Relaxed surfaces of ScP3O12H6 (R3c)

Miller indices refer to the conventional cell with roughly a = 14.0 Å, c = 9.6 Å. A slab's termination, or an adsorbate's site, needn't be the most stable one. Unless it was free, the lattice is the bulk crystal's, which may come from another functional.

A (11-20) slab (24 H, 48 O, 12 P and 4 Sc atoms), relaxed in r2SCAN+rVV10:
88
Lattice="8.6274 0 0 3.5391 8.8924 0 0 0 29.2284" pbc="T T F"
H 1.286 2.581 6.934
O 0.787 1.913 7.416
H 5.123 6.336 7.845
O 5.096 5.551 8.403
O 9.826 7.932 8.485
H 10.43 8.69 8.551
O 7.929 3.527 8.666
P 9.013 2.394 8.873
H 8.208 4.374 9.051
O 8.362 1.182 9.491
O 1.582 2.977 9.579
O 9.587 5.842 9.86
P 4.708 5.917 9.897
P 9.483 7.344 9.913
O 4.273 7.353 9.921
O 7.935 7.632 10.163
O 3.764 4.876 10.414
H 7.8 8.53 10.539
H 6.737 6.363 10.61
O 6.029 5.696 10.755
O 10.286 8.081 10.946
Sc 1.877 4.375 11.097
Sc 3.579 8.854 11.187
O 2.019 0.461 11.55
O 4.346 1.166 11.482
H 6.055 4.074 11.544
H 5.034 1.852 11.631
O 8.553 3.929 11.725
O 6.175 3.198 11.974
P 2.966 1.404 12.221
O 2.642 2.865 12.27
O 7.943 1.498 12.376
P 7.674 2.969 12.465
O 10.674 5.609 12.753
O 3.679 7.619 12.85
P 2.755 6.663 13.541
O 3.158 0.911 13.725
O 7.698 3.257 14.02
H 3.297 1.674 14.328
H 7.776 4.203 14.283
O 10.217 7.423 14.298
H 8.757 6.411 14.373
H 6.144 8.252 14.46
O 7.925 5.922 14.564
O 3.611 5.922 14.664
H 10.458 8.252 14.769
H 7.611 1.674 14.901
H 3.462 4.203 14.946
H 4.443 6.411 14.856
O 5.903 7.423 14.93
O 3.384 3.257 15.209
O 7.472 0.911 15.504
P 7.069 6.663 15.687
O 7.993 7.619 16.379
O 6.36 5.609 16.475
P 3.36 2.969 16.764
O 3.63 1.498 16.852
P 7.279 1.404 17.007
O 6.956 2.865 16.959
O 1.861 3.198 17.254
O 4.239 3.929 17.503
H 9.348 1.852 17.597
O 6.333 0.461 17.679
O 8.66 1.166 17.747
H 1.742 4.074 17.684
Sc 7.893 8.854 18.042
Sc 6.19 4.375 18.132
O 5.973 8.081 18.283
O 10.342 5.696 18.473
H 11.051 6.363 18.619
H 3.486 8.53 18.69
O 8.078 4.876 18.814
O 3.622 7.632 19.065
P 9.022 5.917 19.331
P 5.17 7.344 19.315
O 8.587 7.353 19.307
O 5.273 5.842 19.368
O 5.895 2.977 19.65
O 4.048 1.182 19.737
H 3.894 4.374 20.178
P 4.7 2.394 20.355
O 3.615 3.527 20.563
O 5.512 7.932 20.743
H 6.117 8.69 20.677
O 9.41 5.551 20.825
H 9.437 6.336 21.383
O 5.101 1.913 21.813
H 5.6 2.581 22.295

A (10-10) slab (36 H, 72 O, 18 P and 6 Sc atoms), relaxed in r2SCAN+rVV10 with the first 78 atoms held:
132
Lattice="9.5708 0 0 0 13.884 0 0 0 30.7883" pbc="T T F"
O 8.462 0.881 11.898
O 3.608 5.294 11.858
O 8.394 8.59 11.858
O 3.677 13.003 11.898
O 2.082 3.42 12.465
O 6.867 10.464 12.465
O 8.394 5.764 12.671
O 3.608 8.12 12.671
H 2.854 3.249 13.049
H 7.64 10.635 13.049
H 0.447 3.09 13.061
O 5.939 6.437 13.11
O 1.154 7.446 13.11
H 5.233 10.794 13.061
P 8.804 1.279 13.404
O 9.132 2.828 13.4
O 4.346 11.056 13.4
P 4.018 12.605 13.404
P 7.209 5.804 13.582
P 2.423 8.08 13.582
O 0.418 0.47 13.825
H 7.64 3.709 13.847
H 2.854 10.175 13.847
O 5.203 13.414 13.825
O 4.346 3.195 14.036
H 5.233 3.62 13.978
O 6.867 4.301 13.991
O 2.082 9.583 13.991
H 0.447 10.264 13.978
O 9.132 10.689 14.036
O 7.534 1.187 14.189
O 2.749 12.697 14.189
O 7.537 6.575 14.926
O 2.751 7.309 14.926
O 2.749 1.691 15.063
O 7.534 12.193 15.063
H 8.423 6.412 15.322
H 3.638 7.472 15.322
P 4.018 2.417 15.376
P 8.804 11.467 15.376
Sc 1.608 0 15.457
Sc 6.394 0 15.457
H 1.259 6.481 15.466
H 6.044 7.402 15.466
O 5.203 1.648 15.866
O 0.487 6.061 15.906
O 5.272 7.823 15.906
O 0.418 12.236 15.866
O 3.677 3.522 16.473
O 8.462 10.362 16.473
O 0.418 1.178 16.679
O 5.203 12.706 16.679
O 7.534 0.505 17.118
H 4.449 3.693 17.057
H 2.042 3.852 17.069
H 6.828 10.032 17.069
H 9.235 10.191 17.057
O 2.749 13.379 17.118
O 1.156 4.114 17.408
P 0.828 5.663 17.412
P 5.613 8.221 17.412
O 5.942 9.77 17.408
P 8.804 1.138 17.59
P 4.018 12.745 17.59
O 2.013 6.472 17.833
O 6.799 7.411 17.833
H 9.235 3.233 17.855
H 4.449 10.651 17.855
O 8.462 2.641 17.999
H 6.828 3.322 17.986
O 5.942 3.747 18.044
O 1.156 10.137 18.044
H 2.042 10.562 17.986
O 3.677 11.243 17.999
O 9.13 5.755 18.197
O 4.344 8.129 18.197
O 9.132 0.367 18.934
O 4.346 13.517 18.934
H 7.978 4.736 7.773
H 3.192 9.148 7.773
O 7.134 4.925 8.197
O 2.348 8.959 8.197
P 7.3 5.332 9.715
P 2.514 8.552 9.715
H 3.746 3.932 9.797
H 8.531 9.952 9.797
O 8.329 6.421 9.876
O 3.543 7.463 9.876
O 2.848 3.706 10.07
O 7.633 10.178 10.07
O 5.913 5.674 10.186
O 1.127 8.21 10.186
O 7.806 3.99 10.385
O 3.02 9.894 10.385
O 1.145 5.24 11.08
O 5.93 8.644 11.08
H 8.283 4.159 11.213
H 3.497 9.725 11.213
P 2.426 4.518 11.365
Sc 4.82 6.91 11.414
Sc 0.035 6.974 11.414
P 7.211 9.366 11.365
H 9.202 0.433 11.474
H 4.417 13.451 11.474
H 0.508 0.269 19.087
O 4.386 5.263 19.103
O 9.172 8.621 19.103
H 5.294 13.615 19.087
P 5.65 4.511 19.396
P 0.864 9.373 19.396
Sc 3.207 6.912 19.452
Sc 7.992 6.972 19.452
O 6.838 5.286 19.884
O 2.053 8.598 19.884
O 5.359 3.364 20.458
O 0.574 10.52 20.458
O 1.833 5.803 20.588
O 6.619 8.081 20.588
H 5.874 3.501 21.26
O 9.042 6.597 21.261
O 4.257 7.287 21.261
H 1.089 10.383 21.26
P 0.852 6.154 21.672
P 5.638 7.73 21.672
H 7.206 6.441 22.347
H 2.42 7.443 22.347
O 0.59 4.894 22.602
O 6.286 6.624 22.607
O 1.5 7.26 22.607
O 5.375 8.99 22.602
H 1.403 4.435 22.836
H 6.189 9.449 22.836
